Relaxed crystal structures

Ba8CoNb7O28 (Cm), relaxed in r2SCAN:
{"group": "Cm", "cell": {"a": 14.55, "b": 10.505, "c": 12.061, "beta": 106.49}, "sites": [["Ba", "4b", 0, 0.1972, 0], ["Ba", "4b", 0.0034, 0.3018, 0.4998], ["Ba", "4b", 0.2539, 0.2008, 0.7499], ["Ba", "4b", 0.2539, 0.2999, 0.2432], ["Co", "2a", 0.7596, 0, 0.963], ["Nb", "2a", 0.0107, 0, 0.7128], ["Nb", "2a", 0.2443, 0, 0.0319], ["Nb", "2a", 0.2623, 0, 0.4668], ["Nb", "2a", 0.5006, 0, 0.7865], ["Nb", "2a", 0.5109, 0, 0.2142], ["Nb", "2a", 0.746, 0, 0.5273], ["Nb", "2a", 0.9976, 0, 0.2859], ["O", "2a", 0.0097, 0, 0.8641], ["O", "2a", 0.1283, 0, 0.3821], ["O", "2a", 0.2368, 0, 0.8782], ["O", "2a", 0.27, 0, 0.6206], ["O", "2a", 0.3772, 0, 0.1244], ["O", "2a", 0.4889, 0, 0.6307], ["O", "2a", 0.5185, 0, 0.3679], ["O", "2a", 0.6328, 0, 0.869], ["O", "2a", 0.7371, 0, 0.3728], ["O", "2a", 0.7703, 0, 0.105], ["O", "2a", 0.8798, 0, 0.6154], ["O", "2a", 0.9972, 0, 0.1351], ["O", "4b", 0.0664, 0.3566, 0.176], ["O", "4b", 0.068, 0.1434, 0.6779], ["O", "4b", 0.1869, 0.142, 0.0686], ["O", "4b", 0.1919, 0.3565, 0.5675], ["O", "4b", 0.3044, 0.3573, 0.9365], ["O", "4b", 0.3156, 0.1437, 0.4251], ["O", "4b", 0.4393, 0.3562, 0.3189], ["O", "4b", 0.4427, 0.1432, 0.8244]]}

Ba8RuNb7O28 (P1), relaxed in r2SCAN:
{"group": "P1", "cell": {"a": 9.098, "b": 9.094, "c": 11.291, "alpha": 73.79, "beta": 73.76, "gamma": 74.31}, "sites": [["Ba", "1a", 0.5524, 0.9476, 0.25], ["Ba", "1a", 0.9142, 0.5685, 0.1542], ["Ba", "1a", 0.794, 0.2035, 0.4109], ["Ba", "1a", 0.1856, 0.8234, 0.5059], ["Ba", "1a", 0.0784, 0.4505, 0.7633], ["Ba", "1a", 0.44, 0.0738, 0.671], ["Ba", "1a", 0.3059, 0.6884, -0.0884], ["Ba", "1a", 0.6813, 0.3388, 0.0001], ["Ru", "1a", 0.8173, 0.7773, 0.4655], ["Nb", "1a", 0.9835, 0.9446, 0.1885], ["Nb", "1a", 0.0083, 0.0838, 0.7257], ["Nb", "1a", 0.1696, 0.2533, 0.4434], ["Nb", "1a", 0.2636, 0.222, 0.0223], ["Nb", "1a", 0.5369, 0.5025, 0.6468], ["Nb", "1a", 0.447, 0.5309, 0.2657], ["Nb", "1a", 0.7284, 0.8019, 0.8964], ["O", "1a", 0.1348, 0.0805, 0.1349], ["O", "1a", 0.8398, 0.7687, 0.2987], ["O", "1a", 0.9787, 0.9161, 0.3681], ["O", "1a", 0.9455, 0.6605, 0.5641], ["O", "1a", 0.8039, 0.0867, 0.1647], ["O", "1a", 0.0637, 0.8072, 0.0833], ["O", "1a", 0.6643, 0.9461, 0.4917], ["O", "1a", 0.3173, 0.396, 0.3831], ["O", "1a", -0.0004, 0.1141, 0.5503], ["O", "1a", 0.154, 0.2516, 0.6195], ["O", "1a", 0.1868, 0.9378, 0.7481], ["O", "1a", 0.0326, 0.3487, 0.3384], ["O", "1a", 0.3072, 0.0758, 0.4077], ["O", "1a", 0.9237, 0.2177, 0.8339], ["O", "1a", 0.6572, 0.6407, 0.5335], ["O", "1a", 0.2965, 0.198, 0.8625], ["O", "1a", 0.5586, 0.4762, 0.8076], ["O", "1a", 0.4474, 0.1861, 0.0725], ["O", "1a", 0.3234, 0.5929, 0.6642], ["O", "1a", 0.5845, 0.3135, 0.5969], ["O", "1a", 0.1586, 0.4295, 0.0027], ["O", "1a", 0.8588, 0.9419, 0.7841], ["O", "1a", 0.4246, 0.553, 0.107], ["O", "1a", 0.6938, 0.8215, 0.0577], ["O", "1a", 0.6573, 0.4369, 0.2509], ["O", "1a", 0.5443, 0.8391, 0.8459], ["O", "1a", 0.8334, 0.5946, 0.9118], ["O", "1a", 0.3965, 0.7184, 0.3149]]}

Ba2Nb2O7 (P-1), no spin, relaxed in r2SCAN:
{"group": "P-1", "cell": {"a": 9.099, "b": 9.134, "c": 11.373, "alpha": 73.62, "beta": 73.4, "gamma": 74.15}, "sites": [["Ba", "2i", 0.0561, 0.4405, 0.2824], ["Ba", "2i", 0.1893, 0.8254, 0.0431], ["Ba", "2i", 0.3036, 0.6891, 0.4528], ["Ba", "2i", 0.4181, 0.0595, 0.1982], ["Nb", "2i", 0.0448, 0.9816, 0.6924], ["Nb", "2i", 0.2346, 0.2871, 0.9372], ["Nb", "2i", 0.3224, 0.2585, 0.5139], ["Nb", "2i", 0.4865, 0.4301, 0.2328], ["O", "2i", 0.0497, 0.3229, 0.8886], ["O", "2i", 0.0654, 0.9592, 0.8507], ["O", "2i", 0.0917, 0.7952, 0.6435], ["O", "2i", 0.1648, 0.9227, 0.295], ["O", "2i", 0.1761, 0.1145, 0.5749], ["O", "2i", 0.1837, 0.434, 0.5528], ["O", "2i", 0.199, 0.308, 0.0972], ["O", "2i", 0.3083, 0.5757, 0.2081], ["O", "2i", 0.3385, 0.2625, 0.3392], ["O", "2i", 0.3386, 0.0802, 0.9541], ["O", "2i", 0.364, 0.429, 0.8273], ["O", "2i", 0.4269, 0.7065, 0.8721], ["O", "2i", 0.4628, 0.1599, 0.6151], ["O", "2i", 0.4919, 0.4004, 0.4076]]}

Ba8NiNb7O28 (Cm), relaxed in r2SCAN:
{"group": "Cm", "cell": {"a": 14.637, "b": 10.462, "c": 12.14, "beta": 107.04}, "sites": [["Ba", "4b", 0, 0.1974, 0], ["Ba", "4b", 0.001, 0.3021, 0.5019], ["Ba", "4b", 0.2494, 0.2003, 0.752], ["Ba", "4b", 0.2504, 0.2994, 0.254], ["Ni", "2a", 0.7452, 0, 0.5389], ["Nb", "2a", 0.0041, 0, 0.7132], ["Nb", "2a", 0.2417, 0, 0.0336], ["Nb", "2a", 0.2584, 0, 0.4691], ["Nb", "2a", 0.492, 0, 0.7866], ["Nb", "2a", 0.5065, 0, 0.2156], ["Nb", "2a", 0.757, 0, 0.9713], ["Nb", "2a", 0.9926, 0, 0.286], ["O", "2a", 0.0131, 0, 0.8679], ["O", "2a", 0.1257, 0, 0.377], ["O", "2a", 0.2349, 0, 0.881], ["O", "2a", 0.2656, 0, 0.6218], ["O", "2a", 0.3748, 0, 0.1219], ["O", "2a", 0.4879, 0, 0.6345], ["O", "2a", 0.5106, 0, 0.3668], ["O", "2a", 0.6238, 0, 0.8811], ["O", "2a", 0.7412, 0, 0.3942], ["O", "2a", 0.7652, 0, 0.1246], ["O", "2a", 0.875, 0, 0.6248], ["O", "2a", 0.9856, 0, 0.1334], ["O", "4b", 0.0625, 0.1442, 0.6775], ["O", "4b", 0.0645, 0.3564, 0.1819], ["O", "4b", 0.1875, 0.1439, 0.0731], ["O", "4b", 0.1934, 0.3625, 0.5732], ["O", "4b", 0.3119, 0.3561, 0.9334], ["O", "4b", 0.3146, 0.1431, 0.432], ["O", "4b", 0.4358, 0.1435, 0.8229], ["O", "4b", 0.4372, 0.356, 0.3232]]}

Ba8NiNb7O28 (Cm), relaxed in HSEsol:
{"group": "Cm", "cell": {"a": 14.562, "b": 10.458, "c": 11.994, "beta": 108.12}, "sites": [["Ba", "4b", 0, 0.1943, 0], ["Ba", "4b", 0.0013, 0.3043, 0.5035], ["Ba", "4b", 0.2499, 0.1968, 0.7532], ["Ba", "4b", 0.2511, 0.3003, 0.2528], ["Ni", "2a", 0.7432, 0, 0.5494], ["Nb", "2a", 0.0065, 0, 0.7133], ["Nb", "2a", 0.2398, 0, 0.0346], ["Nb", "2a", 0.26, 0, 0.4686], ["Nb", "2a", 0.4911, 0, 0.7878], ["Nb", "2a", 0.5073, 0, 0.2145], ["Nb", "2a", 0.7584, 0, 0.971], ["Nb", "2a", 0.9916, 0, 0.2878], ["O", "2a", 0.0178, 0, 0.8701], ["O", "2a", 0.1259, 0, 0.3778], ["O", "2a", 0.2336, 0, 0.8816], ["O", "2a", 0.2693, 0, 0.6227], ["O", "2a", 0.3736, 0, 0.124], ["O", "2a", 0.4843, 0, 0.6341], ["O", "2a", 0.5164, 0, 0.3678], ["O", "2a", 0.6244, 0, 0.8806], ["O", "2a", 0.7416, 0, 0.3987], ["O", "2a", 0.7675, 0, 0.1255], ["O", "2a", 0.8776, 0, 0.6253], ["O", "2a", 0.983, 0, 0.1339], ["O", "4b", 0.0633, 0.1436, 0.6763], ["O", "4b", 0.0648, 0.358, 0.1802], ["O", "4b", 0.1875, 0.1432, 0.0751], ["O", "4b", 0.194, 0.3617, 0.5785], ["O", "4b", 0.3119, 0.357, 0.9324], ["O", "4b", 0.3144, 0.1419, 0.4294], ["O", "4b", 0.4369, 0.1424, 0.8261], ["O", "4b", 0.4376, 0.357, 0.3259]]}

Ba8CoNb7O28 (Cm), relaxed in HSEsol:
{"group": "Cm", "cell": {"a": 14.472, "b": 10.456, "c": 11.927, "beta": 107.49}, "sites": [["Ba", "4b", 0, 0.1954, 0], ["Ba", "4b", 0.0032, 0.304, 0.5001], ["Ba", "4b", 0.2531, 0.1985, 0.7501], ["Ba", "4b", 0.2538, 0.3021, 0.2439], ["Co", "2a", 0.759, 0, 0.9613], ["Nb", "2a", 0.0113, 0, 0.7129], ["Nb", "2a", 0.2431, 0, 0.0332], ["Nb", "2a", 0.2641, 0, 0.4673], ["Nb", "2a", 0.4977, 0, 0.7866], ["Nb", "2a", 0.5119, 0, 0.2139], ["Nb", "2a", 0.7444, 0, 0.5284], ["Nb", "2a", 0.9974, 0, 0.2872], ["O", "2a", 0.0127, 0, 0.8655], ["O", "2a", 0.1293, 0, 0.3826], ["O", "2a", 0.2336, 0, 0.8783], ["O", "2a", 0.2715, 0, 0.6217], ["O", "2a", 0.3772, 0, 0.1246], ["O", "2a", 0.484, 0, 0.6292], ["O", "2a", 0.521, 0, 0.3686], ["O", "2a", 0.6302, 0, 0.8684], ["O", "2a", 0.7351, 0, 0.3731], ["O", "2a", 0.7702, 0, 0.1032], ["O", "2a", 0.8789, 0, 0.6171], ["O", "2a", 0.995, 0, 0.1354], ["O", "4b", 0.066, 0.3571, 0.1748], ["O", "4b", 0.0669, 0.1428, 0.6763], ["O", "4b", 0.1872, 0.1416, 0.0711], ["O", "4b", 0.1917, 0.357, 0.5694], ["O", "4b", 0.3032, 0.3589, 0.9348], ["O", "4b", 0.3153, 0.1435, 0.4241], ["O", "4b", 0.4397, 0.357, 0.3206], ["O", "4b", 0.4416, 0.1429, 0.8259]]}

Ba8FeNb7O28 (Cm), relaxed in r2SCAN:
{"group": "Cm", "cell": {"a": 14.625, "b": 10.42, "c": 12.128, "beta": 106.76}, "sites": [["Ba", "4b", 0, 0.1973, 0], ["Ba", "4b", 0.0009, 0.3017, 0.4998], ["Ba", "4b", 0.251, 0.2027, 0.7501], ["Ba", "4b", 0.2522, 0.3005, 0.2443], ["Fe", "2a", 0.7544, 0, 0.9618], ["Nb", "2a", 0.0086, 0, 0.7137], ["Nb", "2a", 0.2439, 0, 0.0314], ["Nb", "2a", 0.2602, 0, 0.4686], ["Nb", "2a", 0.4943, 0, 0.7857], ["Nb", "2a", 0.5093, 0, 0.2151], ["Nb", "2a", 0.7442, 0, 0.5283], ["Nb", "2a", 0.9966, 0, 0.2862], ["O", "2a", 0.0126, 0, 0.8657], ["O", "2a", 0.1263, 0, 0.3845], ["O", "2a", 0.2375, 0, 0.8789], ["O", "2a", 0.2687, 0, 0.6219], ["O", "2a", 0.3762, 0, 0.1241], ["O", "2a", 0.4859, 0, 0.6313], ["O", "2a", 0.5163, 0, 0.3678], ["O", "2a", 0.6248, 0, 0.8728], ["O", "2a", 0.7367, 0, 0.375], ["O", "2a", 0.763, 0, 0.1014], ["O", "2a", 0.8771, 0, 0.6189], ["O", "2a", 0.998, 0, 0.1368], ["O", "4b", 0.065, 0.3557, 0.1778], ["O", "4b", 0.0655, 0.1439, 0.678], ["O", "4b", 0.1872, 0.144, 0.0671], ["O", "4b", 0.1892, 0.3559, 0.5669], ["O", "4b", 0.3074, 0.3696, 0.9305], ["O", "4b", 0.3131, 0.1444, 0.4265], ["O", "4b", 0.4375, 0.1451, 0.8233], ["O", "4b", 0.4375, 0.3555, 0.3178]]}

Ba8MnNb7O28 (Cm), relaxed in r2SCAN:
{"group": "Cm", "cell": {"a": 14.611, "b": 10.467, "c": 12.109, "beta": 107.07}, "sites": [["Ba", "4b", 0, 0.1957, 0], ["Ba", "4b", 0.004, 0.3018, 0.4992], ["Ba", "4b", 0.2531, 0.3019, 0.2422], ["Ba", "4b", 0.2555, 0.2013, 0.7492], ["Mn", "2a", 0.7579, 0, 0.961], ["Nb", "2a", 0.0132, 0, 0.7137], ["Nb", "2a", 0.2436, 0, 0.0302], ["Nb", "2a", 0.263, 0, 0.4667], ["Nb", "2a", 0.5029, 0, 0.7883], ["Nb", "2a", 0.5099, 0, 0.2142], ["Nb", "2a", 0.7474, 0, 0.5286], ["Nb", "2a", 0.9979, 0, 0.2865], ["O", "2a", 0.0169, 0, 0.8659], ["O", "2a", 0.1283, 0, 0.384], ["O", "2a", 0.2388, 0, 0.8777], ["O", "2a", 0.2739, 0, 0.6207], ["O", "2a", 0.3762, 0, 0.1238], ["O", "2a", 0.4936, 0, 0.6342], ["O", "2a", 0.5183, 0, 0.3676], ["O", "2a", 0.6359, 0, 0.8764], ["O", "2a", 0.7386, 0, 0.3747], ["O", "2a", 0.7613, 0, 0.0996], ["O", "2a", 0.8811, 0, 0.6187], ["O", "2a", 0.9976, 0, 0.1363], ["O", "4b", 0.0651, 0.3561, 0.1766], ["O", "4b", 0.0693, 0.1437, 0.6773], ["O", "4b", 0.1873, 0.1434, 0.0665], ["O", "4b", 0.1926, 0.3563, 0.5672], ["O", "4b", 0.3086, 0.3684, 0.9274], ["O", "4b", 0.3161, 0.1438, 0.4249], ["O", "4b", 0.4392, 0.3561, 0.3183], ["O", "4b", 0.4448, 0.1431, 0.824]]}

Ba8CrNb7O28 (Cm), relaxed in r2SCAN:
{"group": "Cm", "cell": {"a": 14.626, "b": 10.452, "c": 12.137, "beta": 107.14}, "sites": [["Ba", "4b", 0, 0.1959, 0], ["Ba", "4b", 0.0039, 0.3016, 0.4996], ["Ba", "4b", 0.2529, 0.3008, 0.2443], ["Ba", "4b", 0.255, 0.2018, 0.75], ["Cr", "2a", 0.7573, 0, 0.9617], ["Nb", "2a", 0.0127, 0, 0.7144], ["Nb", "2a", 0.2439, 0, 0.0308], ["Nb", "2a", 0.2631, 0, 0.468], ["Nb", "2a", 0.5012, 0, 0.7875], ["Nb", "2a", 0.51, 0, 0.2147], ["Nb", "2a", 0.7472, 0, 0.5292], ["Nb", "2a", 0.998, 0, 0.2871], ["O", "2a", 0.0172, 0, 0.8666], ["O", "2a", 0.1284, 0, 0.3847], ["O", "2a", 0.2388, 0, 0.8786], ["O", "2a", 0.2739, 0, 0.6217], ["O", "2a", 0.3765, 0, 0.1242], ["O", "2a", 0.4927, 0, 0.6339], ["O", "2a", 0.5181, 0, 0.3677], ["O", "2a", 0.6341, 0, 0.8761], ["O", "2a", 0.7387, 0, 0.3757], ["O", "2a", 0.7595, 0, 0.0993], ["O", "2a", 0.8806, 0, 0.6197], ["O", "2a", 0.9971, 0, 0.1371], ["O", "4b", 0.0654, 0.356, 0.1773], ["O", "4b", 0.0687, 0.1438, 0.6778], ["O", "4b", 0.1879, 0.1437, 0.0673], ["O", "4b", 0.1922, 0.3561, 0.5673], ["O", "4b", 0.3104, 0.3701, 0.9257], ["O", "4b", 0.3161, 0.1439, 0.4264], ["O", "4b", 0.4389, 0.3561, 0.3185], ["O", "4b", 0.4437, 0.1434, 0.824]]}

Ba8Nb7ReO28 (Cm), relaxed in r2SCAN:
{"group": "Cm", "cell": {"a": 14.692, "b": 10.788, "c": 12.079, "beta": 112.58}, "sites": [["Ba", "4b", 0, 0.1858, 0], ["Ba", "4b", 0.0022, 0.3014, 0.5026], ["Ba", "4b", 0.2432, 0.1908, 0.7586], ["Ba", "4b", 0.2582, 0.3087, 0.2426], ["Nb", "2a", 0.0137, 0, 0.3057], ["Nb", "2a", 0.26, 0, 0.0571], ["Nb", "2a", 0.2914, 0, 0.4887], ["Nb", "2a", 0.4587, 0, 0.7642], ["Nb", "2a", 0.5391, 0, 0.2357], ["Nb", "2a", 0.7395, 0, 0.9444], ["Nb", "2a", 0.9859, 0, 0.6964], ["Re", "2a", 0.7084, 0, 0.5085], ["O", "2a", 0.0116, 0, 0.1538], ["O", "2a", 0.1457, 0, 0.4229], ["O", "2a", 0.258, 0, 0.9055], ["O", "2a", 0.3001, 0, 0.6539], ["O", "2a", 0.3948, 0, 0.173], ["O", "2a", 0.4487, 0, 0.5982], ["O", "2a", 0.5558, 0, 0.4044], ["O", "2a", 0.6051, 0, 0.8299], ["O", "2a", 0.7044, 0, 0.3511], ["O", "2a", 0.7436, 0, 0.0974], ["O", "2a", 0.8545, 0, 0.5842], ["O", "2a", 0.9917, 0, 0.8508], ["O", "4b", 0.0512, 0.1387, 0.6743], ["O", "4b", 0.0653, 0.3582, 0.1721], ["O", "4b", 0.1957, 0.1392, 0.0757], ["O", "4b", 0.1955, 0.3564, 0.5801], ["O", "4b", 0.3042, 0.3609, 0.926], ["O", "4b", 0.3127, 0.1414, 0.4189], ["O", "4b", 0.4365, 0.1425, 0.831], ["O", "4b", 0.4496, 0.3611, 0.3268]]}

Ba8Nb7WO28 (P1), relaxed in r2SCAN:
{"group": "P1", "cell": {"a": 9.14, "b": 8.962, "c": 12.145, "alpha": 75.42, "beta": 75.98, "gamma": 70.76}, "sites": [["Ba", "1a", 0.5524, 0.9476, 0.25], ["Ba", "1a", 0.9452, 0.5507, 0.2515], ["Ba", "1a", 0.802, 0.1999, 0.5071], ["Ba", "1a", 0.1966, 0.8041, 0.4919], ["Ba", "1a", 0.0417, 0.4522, 0.747], ["Ba", "1a", 0.4427, 0.059, 0.7523], ["Ba", "1a", 0.3011, 0.7046, 0.0063], ["Ba", "1a", 0.6886, 0.303, -0.0085], ["W", "1a", 0.7523, 0.7531, 0.5421], ["Nb", "1a", 0.9846, 1.0018, 0.2135], ["Nb", "1a", 0.0103, 0.0036, 0.7838], ["Nb", "1a", 0.2415, 0.2427, 0.4654], ["Nb", "1a", 0.2517, 0.2648, 0.0327], ["Nb", "1a", 0.4708, 0.5145, 0.7118], ["Nb", "1a", 0.5099, 0.5043, 0.2829], ["Nb", "1a", 0.7416, 0.7418, 0.966], ["O", "1a", 0.1172, 0.1331, 0.1205], ["O", "1a", 0.7531, 0.7452, 0.395], ["O", "1a", 0.9759, 0.9983, 0.3656], ["O", "1a", 0.9563, 0.6742, 0.5587], ["O", "1a", 0.7879, 0.0837, 0.1749], ["O", "1a", 0.0731, 0.7979, 0.1837], ["O", "1a", 0.6831, 0.9401, 0.5949], ["O", "1a", 0.3723, 0.377, 0.3743], ["O", "1a", 0.0224, 0.01, 0.6303], ["O", "1a", 0.2334, 0.2362, 0.6182], ["O", "1a", 0.2045, 0.9237, 0.8263], ["O", "1a", 0.0443, 0.3279, 0.4286], ["O", "1a", 0.3333, 0.0431, 0.4278], ["O", "1a", 0.9146, 0.2054, 0.8163], ["O", "1a", 0.5747, 0.6707, 0.6157], ["O", "1a", 0.2589, 0.2762, 0.8793], ["O", "1a", 0.4738, 0.5023, 0.8641], ["O", "1a", 0.4482, 0.1708, 0.0706], ["O", "1a", 0.2702, 0.5903, 0.6805], ["O", "1a", 0.5684, 0.3162, 0.6721], ["O", "1a", 0.1674, 0.4634, 0.0724], ["O", "1a", 0.8781, 0.8705, 0.8748], ["O", "1a", 0.5189, 0.5096, 0.1301], ["O", "1a", 0.7353, 0.7333, 0.1191], ["O", "1a", 0.7048, 0.415, 0.3237], ["O", "1a", 0.5441, 0.8358, 0.9307], ["O", "1a", 0.8246, 0.5416, 0.9285], ["O", "1a", 0.4207, 0.7071, 0.315]]}

Ba8Nb7VO28 (Cm), relaxed in r2SCAN:
{"group": "Cm", "cell": {"a": 14.643, "b": 10.466, "c": 12.119, "beta": 107.15}, "sites": [["Ba", "4b", 0, 0.1959, 0], ["Ba", "4b", 0.0034, 0.3016, 0.4988], ["Ba", "4b", 0.2532, 0.3023, 0.2432], ["Ba", "4b", 0.2541, 0.2012, 0.7499], ["Nb", "2a", 0.0119, 0, 0.7139], ["Nb", "2a", 0.2438, 0, 0.031], ["Nb", "2a", 0.2629, 0, 0.4676], ["Nb", "2a", 0.4987, 0, 0.7858], ["Nb", "2a", 0.51, 0, 0.2142], ["Nb", "2a", 0.7464, 0, 0.5294], ["Nb", "2a", 0.9981, 0, 0.2868], ["V", "2a", 0.7565, 0, 0.9604], ["O", "2a", 0.0164, 0, 0.8662], ["O", "2a", 0.1283, 0, 0.3849], ["O", "2a", 0.2382, 0, 0.8783], ["O", "2a", 0.274, 0, 0.6218], ["O", "2a", 0.3765, 0, 0.1238], ["O", "2a", 0.4904, 0, 0.6321], ["O", "2a", 0.5182, 0, 0.3675], ["O", "2a", 0.6321, 0, 0.8745], ["O", "2a", 0.7379, 0, 0.3758], ["O", "2a", 0.7635, 0, 0.1019], ["O", "2a", 0.8798, 0, 0.6196], ["O", "2a", 0.998, 0, 0.1367], ["O", "4b", 0.0652, 0.3563, 0.1765], ["O", "4b", 0.0679, 0.1437, 0.6774], ["O", "4b", 0.1877, 0.1435, 0.0672], ["O", "4b", 0.1916, 0.3564, 0.568], ["O", "4b", 0.3099, 0.3676, 0.9281], ["O", "4b", 0.3156, 0.1438, 0.4256], ["O", "4b", 0.4393, 0.3561, 0.3184], ["O", "4b", 0.4425, 0.1436, 0.823]]}
